Relaxed structures from a DFT study of Si on Ga's site near the interface of Si3N4 on the polar faces of GaN

They can include metastable forms and reference structures, such as a clean host or a free molecule. Learned potentials proposed many of the starting structures, and made any amorphous part.

A periodic cell (Ga149H42N292Si101, charge +1), relaxed in HSE06:
584
Lattice="11.0371 11.4701 0 -11.9201 11.4701 0 -0.2932 -0.2245 23.9293" pbc="T T T"
H -4.236 10.304 0.024
H 7.249 10.298 0.026
N -1.761 12.703 0.446
N 0.031 6.628 0.546
N 9.722 12.704 0.451
N -0.412 18.101 0.539
N -2.291 4.407 0.689
N -2.736 15.876 0.685
N 0.762 3.567 0.835
N 2.166 8.856 0.846
N -0.94 9.637 0.791
N -7.176 11.092 0.779
N 4.304 11.088 0.776
N -4.929 13.44 0.833
N 6.554 13.436 0.822
N -8.08 14.185 0.837
N 3.398 14.185 0.837
N 0.321 15.037 0.834
N -5.791 16.452 0.769
N 5.691 16.452 0.762
N 1.724 20.33 0.839
N -1.382 21.108 0.792
N 3.057 5.781 0.896
N -3.174 7.358 0.93
N -6.214 8.081 0.901
N 5.265 8.077 0.91
N -10.234 11.908 0.891
N 1.244 11.902 0.866
N 2.615 17.248 0.888
N -3.615 18.829 0.93
N -4.062 10.404 1.012
N 7.419 10.403 1.015
Ga -1.346 7.841 1.347
Ga -2.248 10.974 1.317
Ga 9.231 10.974 1.32
Ga -3.179 13.971 1.252
Ga 8.298 13.97 1.251
Ga -1.784 19.31 1.349
Ga 0.4 1.688 1.367
Ga 2.58 4.082 1.445
Ga -0.526 4.876 1.417
Ga 4.755 6.262 1.423
Ga 1.779 7.031 1.372
Ga 0.839 10.183 1.396
Ga -5.391 11.74 1.45
Ga 6.087 11.741 1.448
Ga -0.039 13.153 1.36
Ga -6.233 14.646 1.413
Ga 5.249 14.645 1.407
Ga -0.967 16.346 1.412
Ga 4.313 17.732 1.416
Ga 1.339 18.5 1.365
Ga 0.398 21.651 1.396
Ga -3.633 5.562 1.456
Ga -7.562 9.34 1.495
Ga 3.917 9.341 1.495
Ga -8.539 12.376 1.459
Ga 2.936 12.373 1.452
Ga 2.141 15.553 1.464
Ga -4.072 17.033 1.454
Ga -4.48 8.616 1.561
Ga 7.001 8.616 1.566
N -1.372 7.845 3.313
N -2.26 10.938 3.3
N 9.221 10.942 3.304
N -0.089 13.212 3.34
N -3.127 13.977 3.275
N 8.358 13.976 3.274
N -0.954 16.303 3.336
N -1.815 19.317 3.314
N 0.358 1.757 3.361
N 2.568 4 3.392
N -0.501 4.828 3.351
N -3.598 5.548 3.381
N 4.805 6.312 3.408
N 1.697 7.08 3.375
N -7.57 9.37 3.416
N 3.909 9.364 3.416
N 0.815 10.118 3.371
N -5.388 11.666 3.406
N 6.091 11.665 3.404
N -8.443 12.432 3.425
N 3.034 12.418 3.405
N -6.28 14.733 3.389
N 5.212 14.733 3.37
N 2.128 15.47 3.408
N -4.047 17.02 3.379
N 4.377 17.789 3.388
N 1.249 18.561 3.354
N 0.372 21.593 3.37
N -4.475 8.613 3.466
N 7 8.612 3.471
Ga 0.82 3.518 3.994
Ga -2.265 4.266 3.98
Ga 3.019 5.787 3.968
Ga -0.057 6.605 4.016
Ga -3.128 7.335 4.016
Ga 2.124 8.861 4.024
Ga -0.95 9.648 3.977
Ga -4.022 10.427 4.008
Ga 7.455 10.429 4.009
Ga -10.239 11.919 3.98
Ga 1.241 11.921 3.983
Ga -1.831 12.708 3.992
Ga 9.648 12.711 3.994
Ga -4.91 13.466 3.952
Ga 6.57 13.467 3.953
Ga -8.034 14.219 4.024
Ga 3.459 14.204 4.027
Ga 0.361 14.979 3.997
Ga -2.707 15.739 3.98
Ga -5.812 16.502 4.021
Ga 5.662 16.5 4.02
Ga 2.583 17.276 3.977
Ga -0.493 18.071 4.016
Ga -3.568 18.805 4.017
Ga 1.68 20.33 4.023
Ga -1.392 21.115 3.978
Ga -6.25 8.085 4.058
Ga 5.226 8.085 4.06
Ga -7.133 11.16 4.058
Ga 4.344 11.159 4.057
N -2.229 4.269 5.935
N -0.951 9.645 5.937
N -4.944 13.467 5.931
N 6.573 13.457 5.929
N -2.709 15.744 5.932
N 2.584 17.274 5.945
N -1.394 21.118 5.938
N -1.363 1.241 5.961
N 0.961 3.555 6.009
N -5.353 5.032 5.962
N 2.984 5.65 6.003
N -0.066 6.58 5.963
N -3.134 7.343 5.958
N -6.254 8.104 5.992
N 5.208 8.071 5.996
N 2.136 8.842 5.974
N -9.348 8.876 5.971
N -4.029 10.417 5.961
N 7.455 10.413 5.962
N -7.148 11.188 6.003
N 4.343 11.152 6.001
N -10.233 11.928 5.958
N 1.246 11.917 5.96
N -1.838 12.694 5.957
N 3.463 14.209 5.978
N -8.132 14.322 6.029
N 0.367 14.977 5.953
N -5.806 16.502 5.962
N -0.508 18.051 5.963
N -3.58 18.813 5.959
Ga 0.399 1.725 6.633
Ga -2.713 2.493 6.589
Si 2.578 4.023 6.599
Ga -0.483 4.801 6.6
Ga -3.584 5.55 6.564
Ga -6.692 6.301 6.598
Ga 4.788 6.278 6.609
Ga 1.699 7.066 6.602
Ga -1.381 7.881 6.604
Ga -4.476 8.625 6.578
Ga 7 8.619 6.578
Ga -7.587 9.379 6.613
Ga 3.893 9.367 6.618
Ga -10.672 10.143 6.619
Ga 0.809 10.141 6.619
Ga -2.265 10.911 6.612
Ga 9.219 10.914 6.612
Ga -5.363 11.681 6.603
Ga 6.118 11.679 6.6
Ga -8.496 12.44 6.629
Ga 3.004 12.433 6.621
Ga -0.064 13.197 6.621
Ga -3.168 13.965 6.584
Ga -6.254 14.732 6.599
Ga 5.234 14.713 6.591
Ga 2.137 15.492 6.598
Ga -0.94 16.255 6.591
Ga -4.03 17.024 6.566
Ga 1.273 18.552 6.593
Ga -1.817 19.346 6.603
N 2.576 4.02 8.39
N -2.719 2.496 8.538
N -0.483 4.791 8.539
N -3.594 5.563 8.499
N -6.689 6.288 8.544
N 4.787 6.283 8.544
N 1.715 7.082 8.533
N -4.483 8.627 8.521
N 6.994 8.625 8.52
N -7.588 9.359 8.55
N -3.167 13.967 8.535
N -6.258 14.709 8.538
N 5.226 14.706 8.541
N -0.93 16.259 8.541
N -4.042 17.034 8.501
N 1.276 18.556 8.534
N 0.392 1.729 8.591
N -1.371 7.903 8.55
N 3.891 9.353 8.553
N -10.664 10.146 8.588
N 0.816 10.142 8.588
N -2.266 10.907 8.571
N 9.215 10.909 8.57
N -5.374 11.665 8.561
N 6.106 11.664 8.56
N -8.478 12.439 8.572
N 3.004 12.433 8.575
N -0.055 13.195 8.593
N 2.136 15.487 8.555
N -1.812 19.373 8.551
Ga -2.277 4.298 9.131
Ga -0.06 6.605 9.144
Ga -3.147 7.353 9.123
Ga -6.246 8.081 9.141
Ga 5.234 8.084 9.144
Ga -2.714 15.769 9.13
Ga -0.495 18.068 9.14
Ga -3.585 18.824 9.123
Ga -1.397 1.225 9.195
Ga 0.827 3.514 9.214
Ga -5.351 5.016 9.157
Ga 3.015 5.806 9.178
Ga -9.346 8.855 9.222
Ga 2.134 8.861 9.224
Ga -4.036 10.395 9.192
Ga 7.442 10.397 9.19
Ga -7.157 11.137 9.178
Ga 4.319 11.141 9.179
Ga -1.836 12.697 9.193
Ga -4.926 13.446 9.19
Ga 6.549 13.448 9.19
Ga -8.018 14.215 9.191
Ga 3.455 14.219 9.215
Ga 0.393 14.982 9.239
Ga -5.786 16.487 9.164
Ga 2.573 17.268 9.199
Ga -0.934 9.68 9.287
Ga -10.216 11.902 9.283
Ga 1.264 11.91 9.279
Ga -1.376 21.146 9.287
N -3.135 7.374 11.035
N -3.577 18.843 11.036
N -1.413 1.241 11.132
N -2.275 4.336 11.051
N -5.334 4.98 11.107
N 3.002 5.787 11.116
N -0.06 6.633 11.057
N -6.233 8.044 11.077
N 5.244 8.04 11.076
N -7.2 11.091 11.11
N 4.281 11.086 11.113
N -1.86 12.712 11.132
N -8.035 14.235 11.137
N -2.722 15.807 11.052
N -5.779 16.45 11.107
N 2.565 17.27 11.144
N -0.502 18.101 11.058
N 0.842 3.533 11.197
N -9.334 8.83 11.177
N 2.146 8.826 11.177
N -4.052 10.393 11.16
N 7.429 10.391 11.159
N -4.932 13.431 11.152
N 6.553 13.429 11.155
N 3.456 14.223 11.169
N 0.388 14.996 11.234
N -0.927 9.739 11.316
N -10.206 11.891 11.25
N 1.274 11.891 11.256
N -1.368 21.209 11.317
Ga -0.515 4.865 11.648
Ga -2.705 2.561 11.699
Ga -3.606 5.619 11.717
Ga -6.68 6.246 11.708
Ga 4.796 6.245 11.702
Ga -1.39 7.895 11.735
Ga -4.481 8.582 11.706
Ga 6.998 8.582 11.706
Ga -5.446 11.626 11.719
Ga 6.035 11.626 11.719
Ga -3.148 14.032 11.698
Ga -0.958 16.333 11.654
Ga -4.046 17.089 11.719
Ga -1.83 19.361 11.734
Ga 0.358 1.714 11.829
Ga 1.674 7.047 11.812
Ga -7.549 9.276 11.75
Ga 3.931 9.278 11.751
Ga -8.436 12.431 11.847
Ga -0.089 13.179 11.843
Ga -6.26 14.684 11.768
Ga 5.224 14.684 11.776
Ga 1.233 18.518 11.818
Ga 2.605 4.049 11.921
Ga -2.353 11 11.866
Ga 9.127 10.998 11.868
Ga 3.046 12.429 11.86
Ga 2.165 15.52 11.923
Ga -10.551 10.098 12.01
Ga 0.928 10.101 12.009
H 0.237 1.552 13.374
H -8.203 12.596 13.423
H 3.291 12.575 13.442
H -0.23 12.984 13.386
N -2.529 2.945 13.548
N -2.976 14.417 13.548
N -0.675 5.188 13.58
N -3.389 5.766 13.629
N -6.46 6.088 13.602
N 5.007 6.09 13.596
N -1.483 7.806 13.629
N -4.496 8.267 13.594
N 6.98 8.266 13.593
N -5.813 11.485 13.553
N 5.668 11.481 13.553
N -1.124 16.662 13.586
N -3.837 17.236 13.632
N -1.929 19.278 13.629
N 1.401 7.122 13.733
N -7.422 8.67 13.74
N 4.056 8.671 13.739
N 0.953 18.598 13.738
N 2.947 4.269 13.793
N 2.508 15.743 13.8
N -2.894 11.466 13.937
N 8.587 11.465 13.937
N -6.347 14.594 13.862
N 5.135 14.593 13.872
H -0.012 4.525 14.009
N -9.914 9.811 13.957
N 1.562 9.806 13.957
H -0.458 16 14.01
Si -2.319 4.565 14.076
H -7.215 9.601 14.128
H 4.264 9.603 14.127
H -5.376 14.85 14.073
H 6.105 14.848 14.091
Si -2.764 16.037 14.079
Si -3.079 7.406 14.151
Si -5.984 7.597 14.194
Si 5.492 7.598 14.192
Si -3.523 18.876 14.152
Si -0.218 6.827 14.262
Si -0.664 18.3 14.265
Si -7.37 16.108 14.357
Si 4.11 16.108 14.361
H 0.458 2.652 14.466
Si 2.381 8.331 14.48
H -2.156 10.971 14.487
H 9.325 10.97 14.488
H 0.016 14.121 14.465
Si 1.939 19.802 14.481
Si -4.517 11.178 14.623
Si 6.963 11.178 14.623
Si -6.302 12.807 14.593
Si 5.171 12.804 14.59
Si -3.075 13.184 14.714
Si 8.403 13.183 14.714
N 0.558 3.397 15.158
N 0.116 14.866 15.157
Si 2.178 3.907 15.271
Si -10.579 10.593 15.255
Si 0.899 10.592 15.254
N -4.654 12.843 15.29
N 6.825 12.841 15.288
Si 1.737 15.378 15.273
N -10.394 12.27 15.508
N 1.086 12.268 15.509
N -2.266 4.32 15.741
N -0.802 10.644 15.676
N -2.711 15.788 15.744
N -1.244 22.114 15.677
N -8.549 14.208 15.843
N 2.928 14.208 15.847
N -1.369 1.833 15.906
N -5.786 7.643 15.904
N 5.691 7.641 15.902
N -3.011 7.849 15.856
N -4.889 10.17 15.925
N 6.59 10.169 15.925
N -7.257 11.936 15.902
N 4.222 11.934 15.904
N -1.811 13.303 15.906
N -3.455 19.319 15.857
N -0.39 6.778 16.011
N -0.834 18.249 16.013
N -7.22 16.296 16.087
N 4.26 16.297 16.091
Si -0.859 3.456 16.174
N -8.673 8.038 16.169
N 2.805 8.036 16.168
Si -1.301 14.926 16.173
Si -0.094 0.8 16.283
Si -0.534 12.27 16.282
Si -8.895 12.647 16.279
Si 2.584 12.646 16.28
H -2.433 5.105 16.355
N 1.95 5.25 16.401
Si -4.442 8.583 16.437
Si 7.035 8.582 16.437
H -2.875 16.573 16.359
N 1.507 16.721 16.404
Si -1.673 7.576 16.896
Si -7.101 7.925 16.9
Si 4.376 7.924 16.898
N -10.189 10.022 16.893
N 1.288 10.02 16.892
Si -6.204 10.863 16.918
Si 5.274 10.862 16.918
Si -2.116 19.046 16.898
Si -7.387 14.806 16.984
Si 4.092 14.806 16.985
H -5.505 13.518 17.07
H 5.973 13.517 17.069
Si 3.444 5.39 17.204
Si 0.493 5.745 17.154
Si 3.002 16.86 17.206
Si 0.05 17.216 17.155
Si -0.363 10.192 17.296
Si -0.804 21.662 17.297
N -7.233 9.575 17.52
N 4.245 9.573 17.519
N -0.408 4.209 17.615
Si -8.966 9.16 17.597
Si 2.512 9.159 17.596
N -0.851 15.68 17.614
N -6.233 13.82 17.72
N 5.245 13.819 17.72
H -4.666 6.046 17.845
H -5.109 17.516 17.846
N -1.175 8.908 17.935
N -9.328 12.825 17.924
N 2.15 12.823 17.925
N -1.618 20.379 17.935
N -0.141 0.309 18.003
N -0.583 11.779 18.002
N -2.076 6.426 18.089
N 4.063 6.694 18.1
N -2.519 17.896 18.091
N 3.621 18.166 18.101
N 3.499 3.999 18.203
N -4.395 8.765 18.151
N 7.082 8.764 18.151
N -5.075 11.586 18.174
N 6.402 11.585 18.174
N 3.059 15.47 18.205
H -9.874 12.084 18.335
H 1.604 12.082 18.336
N 0.605 6.743 18.586
N 0.162 18.214 18.586
H -3.178 13.61 18.682
H 8.298 13.611 18.69
Si -3.546 5.988 18.799
Si -3.989 17.458 18.8
Si -4.11 10.357 18.877
Si 7.368 10.357 18.877
Si -9.242 14.195 18.94
Si 2.237 14.194 18.94
N -1.823 2.205 19.121
Si -1.413 3.887 19.053
N -2.266 13.675 19.12
Si -1.855 15.357 19.052
Si -6.017 12.743 19.153
Si 5.46 12.743 19.153
N -3.118 4.424 19.343
N -9.366 8.843 19.331
N 2.112 8.842 19.331
N -3.562 15.894 19.344
Si -1.111 0.68 19.418
Si -0.909 6.509 19.374
Si -1.552 12.15 19.418
Si -1.351 17.98 19.376
N -2.499 10.669 19.495
N 8.979 10.669 19.496
Si -1.368 9.293 19.635
Si -1.811 20.763 19.635
Si -4.975 8.121 19.716
Si 6.503 8.12 19.716
Si 4.277 6.274 19.822
Si 3.836 17.744 19.822
Si 1.605 7.262 19.934
Si 1.163 18.732 19.934
N 1.307 3.027 19.971
N -6.938 11.398 19.955
N 4.54 11.396 19.955
N 0.867 14.497 19.97
N -0.543 4.975 20.078
N -8.099 13.756 20.121
N 3.384 13.754 20.117
N -0.985 16.445 20.077
N -3.978 6.857 20.249
N -6.493 16.37 20.181
N 4.988 16.37 20.18
N -4.421 18.326 20.25
N 2.565 5.857 20.27
N -1.58 7.77 20.317
N -6.581 7.921 20.269
N 4.897 7.921 20.268
N -4.836 9.749 20.316
N 6.643 9.748 20.316
N 2.124 17.328 20.269
N -2.024 19.241 20.318
Si -4.365 4.042 20.439
N -5.52 13.946 20.366
N 5.961 13.946 20.365
Si -4.808 15.513 20.439
N -9.778 11.786 20.504
N 1.701 11.786 20.504
Si 1.13 4.656 20.612
N -0.024 9.886 20.584
Si -9.758 10.059 20.572
Si 1.721 10.059 20.573
Si 0.689 16.125 20.612
N -0.466 21.357 20.582
Si -6.693 9.735 20.8
Si 4.785 9.735 20.799
Si -8.144 12.195 20.8
Si 3.335 12.195 20.8
Si -7.021 14.829 20.758
Si 4.459 14.829 20.757
N -0.485 0.932 21.139
Si 1.135 1.597 21.052
H -0.381 10.698 21.1
N -0.926 12.402 21.138
Si 0.694 13.068 21.052
H -0.823 22.168 21.1
Si -2.785 7.37 21.468
H 0.152 8.218 21.498
Si -3.228 18.839 21.469
N 0.255 18.829 21.547
H -0.292 19.688 21.496
N 0.698 7.359 21.55
N -8.336 9.884 21.667
N 3.143 9.883 21.667
Si -4.213 10.087 21.913
Si 7.265 10.085 21.915
N -4.112 4.299 22.177
N -3.547 11.744 22.151
N 7.934 11.742 22.157
N -4.557 15.768 22.179
N 0.777 4.825 22.324
N -3.276 8.737 22.324
N 8.2 8.736 22.326
N 0.334 16.296 22.322
N -1.931 6.023 22.365
N -5.945 10.143 22.401
N 5.534 10.142 22.401
N -7.401 15.097 22.417
N 4.079 15.097 22.415
N -2.375 17.492 22.362
Si -1.668 1.253 22.503
N 1.675 2.295 22.541
N -1.356 3.028 22.528
H -4.353 12.291 22.466
H 7.129 12.288 22.481
N -7.845 12.403 22.476
N 3.634 12.403 22.476
Si -2.111 12.724 22.501
N 1.236 13.767 22.539
N -1.798 14.499 22.526
H -5.988 6.115 22.565
H 5.487 6.114 22.572
Si -0.166 6.23 22.641
Si -0.609 17.701 22.639
Si -2.507 4.394 22.839
Si -2.949 15.863 22.837
Si -6.134 16.186 22.942
Si 5.346 16.187 22.938
Si 0.378 3.347 23.039
Si -7.423 10.823 22.954
Si 4.055 10.823 22.953
Si -8.491 13.869 23.042
Si 2.987 13.871 23.044
Si -0.061 14.819 23.04
H -1.302 9.398 23.702
H 1.487 20.107 23.748
H -1.746 20.867 23.703
H -3.518 7.292 23.85
H -6.468 7.91 23.813
H 5.013 7.901 23.821
H 1.925 8.629 23.755
H -3.958 18.767 23.851
